Relaxed surfaces of KPdNb7O19 (Pc)

Miller indices refer to the conventional cell with roughly a = 9.1 Å, b = 10.1 Å, c = 7.8 Å, beta = 90.2°. A slab's termination, or an adsorbate's site, needn't be the most stable one. Unless it was free, the lattice is the bulk crystal's, which may come from another functional.

A (110) slab (4 K, 28 Nb, 76 O and 4 Pd atoms), relaxed in r2SCAN with the first 41 atoms held:
112
Lattice="7.7969 0 0 0.0186 13.5817 0 0 0 28.8953" pbc="T T F"
Nb 2.164 4.984 12.073
Nb 6.02 5.025 12.076
O 0.022 5.198 12.155
O 3.955 12.118 12.543
Nb 2.169 12.283 12.741
Nb 6.084 12.266 12.818
O 3.936 8.81 13.061
O 0.055 12.423 13.086
O 2.416 6.578 13.199
O 5.475 6.587 13.192
Nb 2.153 8.651 13.312
O 7.768 1.819 13.424
Nb 2.062 1.888 13.432
O 3.869 1.898 13.354
Nb 5.961 1.897 13.423
Nb 6.051 8.573 13.382
O 0.038 8.305 13.511
O 5.966 10.524 13.614
O 1.885 10.556 13.558
O 5.753 3.904 13.794
O 2.08 3.898 13.851
O 2.223 13.425 14.369
O 5.672 13.494 14.351
Pd 3.943 6.261 14.527
O 5.783 8.599 15.303
O 2.067 8.658 15.278
O 1.854 2.027 15.468
O 5.979 2.085 15.468
O 0.056 4.375 15.561
K 0.106 10.643 15.617
K 4.004 10.636 15.624
Nb 6.111 4.082 15.798
Nb 2.213 3.998 15.873
O 5.452 5.939 15.868
O 2.449 5.957 15.882
O 0.043 13.504 16.037
O 3.954 3.729 16.137
Nb 6.062 0.194 16.345
Nb 2.121 0.193 16.385
O 3.921 0.252 16.567
O 0.056 7.413 16.739
O 0.022 11.491 8.327
O 3.859 11.43 8.497
O 5.937 2.879 8.734
O 1.901 9.478 8.661
O 5.78 9.509 8.689
O 1.813 2.915 8.761
K 7.779 4.677 8.793
K 3.904 4.478 8.98
O 7.768 7.483 8.983
Nb 1.93 11.386 9.012
Nb 6.096 11.388 9.025
O 5.815 13.329 8.996
O 1.868 13.376 8.991
Pd 3.843 13.333 9.095
O 3.868 7.59 9.328
Nb 2.034 7.782 9.647
Nb 6.034 7.805 9.632
O 3.868 1.544 9.98
Nb 1.812 1.696 10.045
O 7.761 1.298 10.074
Nb 5.915 1.696 10.054
O 1.862 5.956 10.306
O 5.881 5.978 10.295
O 1.684 11.318 10.847
O 6.35 11.359 10.863
Pd 0.09 9.973 11.073
O 1.677 8.604 11.276
O 6.31 8.604 11.269
O 1.819 3.01 11.545
O 5.99 3.05 11.497
O 3.913 4.784 11.676
O 1.949 0.475 11.889
O 5.834 0.483 11.902
Nb 6.07 7.585 16.966
Nb 2.176 7.675 16.963
O 3.96 7.887 17.048
O 5.848 12.1 17.141
O 1.973 12.081 17.159
O 1.588 3.955 17.739
O 6.314 3.943 17.755
Pd 0.06 2.669 17.924
O 1.605 1.271 18.067
O 6.37 1.252 18.08
O 6.046 9.052 18.232
O 1.817 9.08 18.259
O 5.896 6.516 18.586
O 1.936 6.551 18.574
O 3.877 10.987 18.803
O 7.773 11.126 18.866
Nb 2.029 11.111 19.173
Nb 5.92 11.125 19.155
O 3.89 4.692 19.391
Nb 2.084 4.815 19.726
Nb 5.947 4.797 19.779
O 7.785 4.781 19.808
Nb 2.087 1.161 19.911
O 3.891 1.095 20.016
Nb 6.08 1.144 19.955
Nb 2.051 7.982 20.048
Nb 5.971 7.981 20.043
O 5.782 12.779 20.041
O 1.967 12.766 20.059
O 3.873 8.03 20.178
O 7.768 7.953 20.359
O 7.793 1.035 20.547
O 1.944 2.987 20.454
O 5.776 2.967 20.463
O 1.937 9.879 20.609
O 5.824 9.88 20.578
O 2.05 6.202 21.001
O 5.742 6.216 21.006

A (010) slab (4 K, 28 Nb, 76 O and 4 Pd atoms), relaxed in r2SCAN with the first 66 atoms held:
112
Lattice="7.7969 0 0 0.0186 9.0394 0 0 0 35.8501" pbc="T T F"
O 0.037 8.416 12.424
O 3.851 5.12 12.804
Nb 6.093 8.398 12.8
O 1.93 3.11 12.855
O 5.829 3.11 12.859
O 7.749 5.12 12.909
Nb 2.044 5.171 12.863
Nb 5.942 5.171 12.85
Nb 2.194 8.398 12.913
O 3.936 8.416 13.289
O 1.836 6.784 14.114
O 5.96 6.823 14.071
O 1.517 0.647 14.252
O 6.31 0.669 14.257
O 3.918 2.277 14.773
Nb 2.132 2.536 14.782
Nb 6.047 2.582 14.846
O 0.017 2.886 14.907
O 5.635 4.543 14.949
O 2.186 4.51 15.013
Pd 0.026 8.899 15.386
O 7.802 5.808 16.065
Nb 2.103 6.248 16.094
Nb 6.044 6.218 16.066
O 3.902 6.422 16.171
O 1.557 8.12 16.517
O 6.295 8.12 16.506
O 1.848 1.995 16.614
O 5.929 2.016 16.675
O 3.899 0.462 17.587
Nb 2.115 0.544 17.872
K 0.069 3.59 17.92
K 3.967 3.59 17.93
O 1.946 5.563 17.934
O 5.844 5.563 17.917
Nb 6.014 0.544 17.978
O 0.001 0.462 18.264
O 2.03 2.016 19.175
O 5.746 1.995 19.236
O 2.397 8.12 19.344
O 5.456 8.12 19.333
O 7.801 6.422 19.679
O 3.904 5.808 19.785
Nb 2.145 6.218 19.784
Nb 6.001 6.248 19.756
Pd 3.925 8.899 20.464
O 6.085 4.51 20.837
O 3.916 2.886 20.943
O 1.736 4.543 20.901
Nb 2.149 2.582 21.004
O 0.019 2.277 21.077
Nb 6.03 2.536 21.068
O 5.415 0.647 21.598
O 2.411 0.669 21.593
O 5.734 6.784 21.736
O 2.062 6.823 21.779
O 0.037 8.416 22.561
O 3.851 5.12 22.941
Nb 6.093 8.398 22.937
O 1.93 3.11 22.991
O 5.829 3.11 22.995
O 7.749 5.12 23.046
Nb 2.044 5.171 23
Nb 5.942 5.171 22.987
Nb 2.194 8.398 23.05
O 3.936 8.416 23.426
K 3.97 3.494 7.588
O 7.743 0.423 7.792
O 5.867 5.294 7.871
O 5.675 1.992 9.011
O 1.989 2.568 8.997
Nb 6.85 0.551 9.231
O 5.546 8.076 9.196
O 3.679 5.708 9.334
O 2.371 8.103 9.279
Nb 5.963 6.09 9.399
O 0.077 6.384 9.356
Nb 2.027 6.385 9.774
Pd 3.9 8.88 10.273
O 7.683 1.803 10.63
Nb 1.743 2.563 10.714
O 6.063 4.49 10.682
Nb 5.567 2.655 10.939
O 3.819 2.837 10.861
O 1.644 4.537 10.891
O 5.442 0.608 11.372
O 2.378 0.656 11.391
O 5.747 6.76 11.631
O 2.081 6.833 11.653
O 1.849 6.76 24.219
O 5.979 6.833 24.197
O 1.543 0.608 24.479
O 6.277 0.656 24.459
Nb 1.669 2.655 24.911
O 7.718 2.837 24.989
O 5.542 4.537 24.959
Nb 5.641 2.563 25.136
O 3.784 1.803 25.221
O 2.165 4.49 25.168
Pd 7.798 8.88 25.577
Nb 5.925 6.385 26.077
O 7.578 5.708 26.516
Nb 2.065 6.09 26.452
O 3.975 6.384 26.494
Nb 2.952 0.551 26.619
O 6.27 8.103 26.571
O 1.648 8.076 26.654
O 1.777 1.992 26.839
O 5.888 2.568 26.854
O 1.968 5.294 27.979
O 3.845 0.423 28.058
K 0.071 3.494 28.262

A (110) slab (4 K, 28 Nb, 76 O and 4 Pd atoms), relaxed in r2SCAN with the first 43 atoms held:
112
Lattice="7.7969 0 0 0.0186 13.5817 0 0 0 29.0276" pbc="T T F"
Nb 6.066 6.25 12.042
O 3.918 2.794 12.284
O 0.036 6.407 12.31
O 2.397 0.562 12.423
O 5.456 0.571 12.415
Nb 2.134 2.635 12.536
Nb 6.033 2.557 12.606
O 7.768 9.385 12.648
O 3.869 9.463 12.578
Nb 5.961 9.463 12.646
O 0.019 2.289 12.735
Nb 2.062 9.453 12.655
O 1.866 4.54 12.781
O 5.947 4.508 12.837
O 5.753 11.47 13.017
O 2.08 11.463 13.075
O 2.205 7.408 13.592
O 5.653 7.478 13.574
Pd 3.925 0.245 13.75
O 2.049 2.642 14.501
O 5.765 2.583 14.527
O 1.854 9.593 14.691
O 5.979 9.651 14.692
K 0.087 4.626 14.841
K 3.986 4.619 14.847
O 0.056 11.94 14.784
Nb 6.111 11.648 15.022
Nb 2.213 11.564 15.097
O 2.449 13.523 15.105
O 5.452 13.505 15.092
O 0.024 7.487 15.261
O 3.954 11.294 15.36
Nb 2.121 7.759 15.609
Nb 6.062 7.76 15.568
O 3.921 7.817 15.79
O 0.038 1.397 15.962
Nb 6.049 1.575 16.149
Nb 2.167 1.654 16.141
O 3.934 1.902 16.327
O 1.964 5.93 16.322
O 5.863 5.942 16.311
O 1.554 11.421 16.949
O 6.347 11.433 16.969
O 7.681 5.547 7.627
O 1.815 3.495 7.926
O 5.737 10.472 7.852
O 5.726 3.556 8.012
O 3.806 5.487 8.064
O 7.693 1.462 8.219
Nb 1.991 5.422 8.332
Nb 5.985 5.578 8.312
O 1.809 7.357 8.338
K 3.885 12.189 8.315
K 7.713 12.183 8.342
O 5.745 7.47 8.364
O 3.785 1.595 8.528
Nb 1.955 1.799 8.87
Nb 5.964 1.882 8.85
O 0.105 9.469 8.921
O 3.51 9.537 8.92
Nb 5.977 9.295 9.137
Nb 1.902 8.926 9.429
O 5.78 0.005 9.586
O 1.842 13.533 9.554
O 6.357 5.395 10.138
O 1.648 5.332 10.165
Pd 0.064 3.992 10.321
O 1.623 2.611 10.527
O 6.293 2.631 10.52
O 5.921 10.596 10.671
O 1.782 10.528 10.825
O 3.849 12.315 10.953
O 1.953 8.004 11.09
O 5.87 8.078 11.086
Nb 5.932 12.572 11.308
O 7.761 12.66 11.292
Nb 2.085 12.507 11.35
O 3.944 6.054 11.736
Nb 2.181 6.251 12.084
Pd 0.086 10.093 17.116
O 1.527 8.712 17.151
O 6.32 8.756 17.315
O 1.774 3.08 17.409
O 6.055 3.059 17.409
O 1.906 0.535 17.759
O 5.891 0.514 17.786
O 3.889 4.912 18.039
O 7.785 5.07 17.995
Nb 1.862 5.013 18.246
Nb 5.924 4.955 18.235
O 3.91 12.271 18.527
Nb 2.13 12.353 18.905
Nb 5.997 12.405 18.939
Pd 3.909 6.672 19.034
O 7.798 12.371 19.026
O 5.886 6.707 19.122
Nb 2.053 1.927 19.236
O 1.912 6.746 19.182
Nb 6.019 8.813 19.207
Nb 5.963 1.93 19.272
O 3.87 2.056 19.315
O 7.762 1.922 19.521
O 1.888 3.856 19.745
O 4.065 8.517 19.714
O 2.014 10.614 19.724
O 5.751 10.595 19.654
O 5.854 3.855 19.762
O 7.69 8.607 19.909
Nb 1.936 8.715 20.007
O 2.084 0.193 20.18
O 5.715 0.225 20.212
O 2.036 8.514 21.677

A (100) slab (4 K, 28 Nb, 76 O and 4 Pd atoms), relaxed in r2SCAN with the first 58 atoms held:
112
Lattice="7.7969 0 0 0 10.1366 0 0 0 33.6387" pbc="T T F"
Pd 3.925 2.529 12.17
Pd 0.026 7.608 12.17
O 0.019 4.73 12.772
O 3.918 5.407 12.772
Nb 6.033 5.016 12.854
Nb 2.134 5.121 12.854
O 2.43 1.4 12.979
O 5.434 1.396 12.956
O 1.535 8.741 12.956
O 6.328 8.737 12.979
O 2.049 3.818 14.326
O 5.765 3.757 14.305
O 5.947 6.319 14.326
O 1.866 6.379 14.305
O 0.038 1.916 14.587
O 3.936 8.22 14.587
Nb 6.049 1.925 14.845
Nb 2.151 8.212 14.845
Nb 2.167 1.989 14.891
Nb 6.066 8.148 14.891
O 3.934 2.05 15.196
O 0.036 8.086 15.196
O 1.949 0.002 15.42
O 5.847 10.135 15.42
K 0.087 5.073 15.9
K 3.986 5.064 15.9
O 6.103 2.156 16.819
O 2.205 7.98 16.819
O 1.755 2.092 16.853
O 5.653 8.044 16.853
O 3.869 0.053 17.43
O 7.768 10.084 17.43
Nb 5.961 0.007 17.481
Nb 2.062 10.13 17.481
O 1.964 5.06 17.872
O 5.863 5.077 17.872
O 3.923 3.208 18.117
O 0.024 6.929 18.117
Nb 2.164 3.209 18.528
Nb 6.062 6.928 18.528
Nb 6.02 3.237 18.558
Nb 2.121 6.899 18.558
O 0.022 3.314 18.732
O 3.921 6.823 18.732
O 2.08 1.215 19.132
O 5.753 1.257 19.093
O 1.854 8.879 19.093
O 5.979 8.922 19.132
O 2.416 3.649 20.429
O 5.475 3.66 20.43
O 1.576 6.476 20.43
O 6.314 6.488 20.429
Nb 6.111 0.056 20.708
O 0.056 0.433 20.725
O 3.954 9.704 20.725
Nb 2.213 10.08 20.708
Pd 3.943 2.529 21.209
Pd 0.045 7.608 21.209
O 5.935 1.977 7.901
O 1.757 2.211 7.902
O 5.693 8.311 7.873
O 3.656 0.045 8.039
O 7.782 10.125 8.151
Nb 5.934 0.012 8.494
Nb 1.952 0.453 8.528
O 1.86 5.202 8.931
O 5.9 5.156 8.873
O 0.109 7.146 8.974
O 3.878 3.334 9.218
Nb 6.094 6.995 9.286
Nb 5.971 3.204 9.353
Nb 2.085 3.402 9.435
O 3.829 7.031 9.557
O 7.759 3.241 9.74
Nb 2.037 6.967 9.684
O 1.848 8.99 9.93
O 5.636 1.235 10.137
O 6.085 8.979 10.136
O 2.182 1.338 10.202
O 6.35 6.498 11.328
O 2.382 3.697 11.437
O 5.446 3.671 11.445
O 1.605 6.518 11.467
Nb 6.148 0.087 11.675
O 0.093 0.47 11.69
O 3.946 9.664 11.711
Nb 2.218 10.052 11.664
O 7.77 4.693 21.886
Nb 2.056 5.114 21.928
Nb 5.985 5.068 21.89
O 3.862 5.339 21.91
O 5.532 1.439 22.037
O 6.346 8.738 22.025
O 1.521 8.787 21.965
O 2.473 1.403 22.119
O 5.906 6.381 23.287
O 1.772 6.469 23.264
O 1.98 3.75 23.422
O 5.661 3.763 23.423
Nb 5.907 8.327 23.83
Nb 2.139 1.834 23.906
Nb 5.897 1.902 23.853
O 3.963 8.078 24.207
O 5.702 0.055 24.343
O 7.701 2.061 24.26
Nb 2.045 8.158 24.299
O 1.858 0.022 24.447
O 3.845 2.082 24.615
O 7.466 8.057 24.676
K 0.054 5.241 24.81
K 3.86 5.266 24.764
O 1.969 7.351 25.84

A (001) slab (4 K, 28 Nb, 76 O and 4 Pd atoms), relaxed in r2SCAN with the first 45 atoms held:
112
Lattice="9.0394 0 0 0 10.1366 0 0 0 29.6994" pbc="T T F"
O 4.555 2.092 11.89
O 2.007 6.379 12.007
O 6.795 8.879 11.985
O 3.122 0.002 12.087
O 5.575 5.06 12.097
O 6.835 1.215 12.211
O 2.028 3.818 12.189
Nb 5.183 10.13 12.196
Nb 2.594 1.989 12.306
Nb 6.231 3.209 12.295
Nb 0.557 5.121 12.277
Nb 6.26 6.899 12.253
O 4.522 7.98 12.34
Nb 2.548 8.212 12.29
Nb 8.411 10.08 12.34
O 8.133 3.649 12.543
O 0.682 1.4 12.573
O 5.136 0.053 14.003
O 2.902 2.05 14.073
Pd 8.915 2.529 14.069
O 5.824 3.208 14.055
K 3.606 5.064 14.123
O 0.478 5.407 14.061
O 6.438 6.823 14.052
O 2.294 8.22 14.076
O 8.432 9.704 14.081
O 0.666 1.396 15.577
O 8.139 3.66 15.602
O 4.563 8.044 15.788
O 6.803 1.257 15.883
O 2.015 3.757 15.905
O 5.583 5.077 15.996
O 3.13 10.135 15.985
Nb 5.191 0.007 16.094
O 2.036 6.319 16.087
O 6.843 8.922 16.109
Nb 8.419 0.056 16.238
Nb 2.556 1.925 16.188
O 4.53 2.156 16.238
Nb 6.268 3.237 16.151
Nb 0.565 5.016 16.176
Nb 6.239 6.928 16.194
Nb 2.602 8.148 16.205
O 8.141 6.488 16.442
O 0.69 8.737 16.471
O 0.783 1.219 7.7
O 6.82 1.243 7.839
O 1.948 3.677 7.772
O 8.114 3.688 7.836
O 4.621 8.077 7.794
O 3.205 10.111 7.838
O 5.727 5.065 7.926
O 8.139 6.322 7.899
O 1.964 6.376 7.878
O 6.881 8.951 7.902
O 4.528 2.103 7.967
Nb 5.201 0.014 8.203
Nb 2.476 1.929 8.281
Nb 6.327 3.265 8.306
Nb 0.515 4.998 8.264
Nb 2.587 8.113 8.335
O 0.785 8.805 8.279
Nb 6.353 6.972 8.365
Nb 8.465 0.079 8.455
Pd 8.433 7.838 9.928
O 5.187 10.106 9.947
O 2.388 1.97 10.041
O 0.584 4.86 10.014
O 8.432 0.562 10.134
O 6.339 3.284 10.067
O 5.844 6.878 10.055
O 2.895 8.007 10.051
K 3.591 5.085 10.154
O 8.076 6.356 11.748
O 0.751 8.881 11.708
O 2.243 1.778 17.942
O 6.424 3.331 17.907
O 5.886 6.99 17.931
O 5.158 10.089 17.858
O 8.426 0.483 17.985
O 0.453 4.645 17.956
K 3.707 5.313 18.032
Pd 8.921 7.62 18.036
O 2.875 8.034 17.955
O 2.277 3.87 19.626
O 8.207 6.446 19.567
O 0.61 8.824 19.554
O 0.567 1.788 19.82
O 4.528 2.121 19.771
O 3.091 0.047 19.926
O 5.509 5.132 19.876
O 1.884 6.421 19.94
Nb 8.35 0.119 20.011
O 6.781 1.304 19.951
Nb 2.655 2.065 19.951
Nb 0.64 5.063 19.954
O 6.918 8.938 20.077
Nb 5.173 0.017 20.181
Nb 6.282 6.92 20.184
O 4.553 8.041 20.155
Nb 2.552 8.298 20.224
Nb 6.134 3.33 20.284
O 8.007 3.787 20.444
Pd 0.318 2.628 21.54
O 8.732 0.738 21.727
O 0.931 4.483 21.739
O 2.185 2.013 21.782
O 5.1 0.162 21.867
O 5.666 3.345 21.946
O 6.382 6.698 21.885
O 2.359 8.173 21.924
K 3.855 5.375 22.462
